Relaxed structures from a DFT study of MoCl5 adsorbed on Si-terminated Mo5Si3(110)

They can include metastable forms and reference structures, such as a clean host or a free molecule. Learned potentials proposed many of the starting structures, and made any amorphous part.

A slab (Cl5Mo31Si24), relaxed in rev-vdW-DF2 with the first 21 atoms held:
60
Lattice="10.0396 0 0 -0.743 10.012 0 0 0 22.5" pbc="T T F"
Si 9.141 0.834 6
Si 7.344 2.503 6
Si 5.547 4.172 6
Si 3.75 5.84 6
Si 1.953 7.509 6
Si 0.156 9.178 6
Mo 6.842 0.161 7.01
Mo 1.4 1.508 7.01
Mo 3.248 3.498 7.01
Mo 7.846 4.845 7.01
Mo -0.346 6.835 7.01
Mo 4.251 8.183 7.01
Si 4.121 0.834 7.129
Si 0.527 4.172 7.129
Si 6.973 7.509 7.129
Mo 8.93 2.409 8.058
Mo 5.758 2.597 8.058
Mo 5.335 5.746 8.058
Mo 2.164 5.935 8.058
Mo 1.741 9.083 8.058
Mo 8.61 9.272 8.058
Mo 5.005 0 9.442
Si 0.782 0.842 9.366
Si 7.465 0.836 9.391
Mo 3.239 1.652 9.408
Mo 1.408 3.353 9.408
Si 3.877 4.175 9.374
Si 7.216 4.169 9.382
Mo -0.37 4.991 9.441
Mo 7.857 6.677 9.42
Si 0.281 7.506 9.391
Si 3.624 7.504 9.382
Mo 6.078 8.329 9.42
Mo 5.76 2.562 10.717
Mo 2.129 5.933 10.717
Mo 8.637 9.301 10.692
Mo 8.907 2.438 10.775
Mo 5.343 5.755 10.768
Mo 1.772 9.063 10.775
Mo 1.397 1.504 11.717
Mo 3.238 3.487 11.707
Si 6.987 7.524 11.727
Si 4.064 0.872 11.792
Si 0.569 4.117 11.792
Mo 7.848 4.852 11.814
Mo 4.258 8.185 11.814
Mo 6.812 0.151 11.854
Mo -0.353 6.804 11.854
Si 9.223 0.886 12.82
Si 7.259 2.507 12.77
Si 5.505 4.142 12.768
Si 3.723 5.796 12.768
Si 1.963 7.425 12.769
Si 0.201 9.263 12.82
Cl 8.592 6.072 13.931
Cl 5.42 9.018 13.931
Mo 7.954 8.565 13.969
Cl 8.714 0.894 15.023
Cl 0.247 8.754 15.023
Cl 7.413 7.983 16.188

A slab (Cl5Mo31Si24), relaxed in rev-vdW-DF2 with the first 21 atoms held:
60
Lattice="10.0396 0 0 -0.743 10.012 0 0 0 22.5" pbc="T T F"
Si 9.141 0.834 6
Si 7.344 2.503 6
Si 5.547 4.172 6
Si 3.75 5.84 6
Si 1.953 7.509 6
Si 0.156 9.178 6
Mo 6.842 0.161 7.01
Mo 1.4 1.508 7.01
Mo 3.248 3.498 7.01
Mo 7.846 4.845 7.01
Mo -0.346 6.835 7.01
Mo 4.251 8.183 7.01
Si 4.121 0.834 7.129
Si 0.527 4.172 7.129
Si 6.973 7.509 7.129
Mo 8.93 2.409 8.058
Mo 5.758 2.597 8.058
Mo 5.335 5.746 8.058
Mo 2.164 5.935 8.058
Mo 1.741 9.083 8.058
Mo 8.61 9.272 8.058
Mo 5.013 0.008 9.441
Si 0.774 0.838 9.382
Si 7.463 0.858 9.377
Mo 3.226 1.656 9.417
Mo 1.409 3.341 9.445
Si 3.863 4.148 9.404
Si 7.226 4.141 9.374
Mo -0.356 4.983 9.419
Mo 7.853 6.677 9.41
Si 0.288 7.501 9.375
Si 3.62 7.514 9.387
Mo 6.085 8.338 9.44
Mo 5.336 5.77 10.697
Mo 8.559 9.253 10.689
Mo 8.981 2.376 10.775
Mo 5.758 2.613 10.77
Mo 2.173 5.917 10.75
Mo 1.742 9.082 10.763
Si 4.062 0.916 11.73
Mo 7.853 4.843 11.71
Mo -0.36 6.784 11.709
Mo 6.879 0.088 11.783
Mo 1.392 1.459 11.804
Si 0.509 4.171 11.817
Si 7.012 7.444 11.812
Mo 4.286 8.224 11.806
Mo 3.183 3.53 11.86
Si 0.072 9.065 12.734
Si 9.145 0.722 12.804
Si 7.384 2.534 12.775
Si 5.595 4.231 12.819
Si 3.828 5.933 12.763
Si 1.939 7.487 12.767
Mo 4.647 2.027 13.94
Cl 4.982 9.558 13.924
Cl 2.291 1.058 14.137
Cl 3.041 3.857 14.408
Cl 7.065 2.416 14.935
Cl 4.417 1.516 16.237
